Relaxed surfaces of Nb4WSi3 (I4/mcm)

Miller indices refer to the conventional cell with roughly a = 10.0 Å, c = 5.1 Å. A slab's termination, or an adsorbate's site, needn't be the most stable one. Unless it was free, the lattice is the bulk crystal's, which may come from another functional.

A (310) slab (64 Nb, 48 Si and 16 W atoms), relaxed in r2SCAN:
128
Lattice="10.1071 0 0 2.5268 15.7296 0 0 0 27.4456" pbc="T T F"
Si 1.205 6.371 7.428
Si 8.9 6.372 7.429
Nb 10.105 3.996 7.619
Nb 10.108 8.727 7.633
Si 2.306 2.469 7.822
Si 7.788 2.462 7.824
Si 5.053 13.023 8.072
Si 10.111 13.021 8.1
Nb 5.065 15.643 8.32
Nb 10.104 15.627 8.325
Nb 5.075 1.482 8.738
Nb 10.105 1.434 8.818
Nb 2.462 8.247 8.834
Nb 7.643 8.252 8.831
Nb 2.523 13.807 9.084
Nb 7.587 13.805 9.094
Nb 2.511 4.853 9.182
Nb 7.592 4.852 9.181
W 8.851 10.998 9.154
W 11.364 11.003 9.152
W 3.771 11.069 9.173
W 6.341 11.066 9.178
Si 5.051 8.929 9.699
Nb 10.107 6.321 9.803
Nb 5.052 6.321 9.879
Si 5.05 3.709 10.063
Si 10.107 3.688 10.121
Si 10.107 8.936 10.126
Si 3.828 0.004 10.524
Si 6.286 0.006 10.534
Nb 2.556 2.319 10.506
Nb 7.552 2.324 10.517
Si 3.796 15.703 10.561
Si 11.369 15.71 10.569
Nb 5.064 13.429 10.71
Nb 10.1 13.443 10.708
Si 2.535 6.745 11.04
Si 7.57 6.747 11.035
Si 2.519 12.049 11.124
Si 7.592 12.05 11.127
Nb 2.54 9.384 11.399
Nb 7.568 9.383 11.398
Nb 5.055 10.824 11.843
Nb 10.107 10.878 11.916
Nb 5.052 1.838 12.011
Nb 10.112 1.828 11.999
W 1.272 4.73 12.11
W 3.793 4.715 12.12
W 6.314 4.717 12.117
W 8.835 4.733 12.108
Nb 5.053 7.639 12.209
Nb 10.107 7.585 12.326
Nb 2.534 14.315 12.417
Nb 7.575 14.337 12.405
Nb 2.535 0.034 12.9
Nb 7.575 0.06 12.908
Si 2.523 2.685 13.14
Si 7.584 2.695 13.148
Si 5.052 13.117 13.312
Si 10.109 13.163 13.29
Nb 2.554 7.095 13.708
Nb 7.555 7.093 13.704
Si 3.791 9.438 13.723
Si 6.316 9.438 13.722
Si 8.82 9.438 13.722
Si 11.395 9.437 13.723
Nb 2.552 11.782 13.741
Nb 7.553 11.781 13.738
Si 5.055 5.759 14.133
Si 10.106 5.712 14.155
Si 5.058 0.461 14.306
Si 10.103 0.451 14.297
Nb 5.045 3.111 14.546
Nb 10.112 3.086 14.537
Nb 2.532 4.538 15.041
Nb 7.574 4.56 15.029
Nb 10.107 11.291 15.119
Nb 5.054 11.237 15.237
W 8.836 14.145 15.335
W 11.38 14.143 15.338
W 3.793 14.159 15.329
W 6.314 14.161 15.326
Nb 2.528 1.308 15.435
Nb 7.575 1.318 15.446
Nb 10.107 7.998 15.529
Nb 5.052 8.052 15.603
Nb 2.539 9.493 16.048
Nb 7.567 9.492 16.046
Si 2.515 6.826 16.318
Si 7.588 6.826 16.322
Si 2.537 12.129 16.411
Si 7.572 12.13 16.406
Nb 5.043 5.446 16.735
Nb 10.114 5.432 16.737
Nb 5.025 0.827 16.94
Nb 10.135 0.822 16.929
Si 1.295 3.139 16.912
Si 3.752 3.142 16.922
Si 6.311 3.173 16.884
Si 8.845 3.166 16.876
Si 10.107 9.94 17.32
Si 10.107 15.188 17.324
Si 5.057 15.166 17.383
Nb 5.055 12.554 17.567
Nb 10.107 12.555 17.643
Si 5.056 9.947 17.746
W 3.767 7.81 18.267
W 6.336 7.806 18.272
W 8.85 7.873 18.294
W 11.363 7.877 18.292
Nb 2.515 14.023 18.265
Nb 7.596 14.023 18.263
Nb 2.52 5.07 18.352
Nb 7.584 5.069 18.361
Nb 7.582 1.712 18.628
Nb 2.464 10.624 18.615
Nb 7.645 10.628 18.612
Nb 2.506 1.664 18.707
Nb 5.042 3.233 19.125
Nb 10.11 3.248 19.12
Si 10.104 5.855 19.346
Si 5.054 5.852 19.374
Si 5.274 0.677 19.624
Si 9.9 0.684 19.622
Nb 10.107 10.149 19.813
Nb 10.109 14.879 19.826
Si 8.903 12.504 20.017
Si 11.314 12.503 20.017
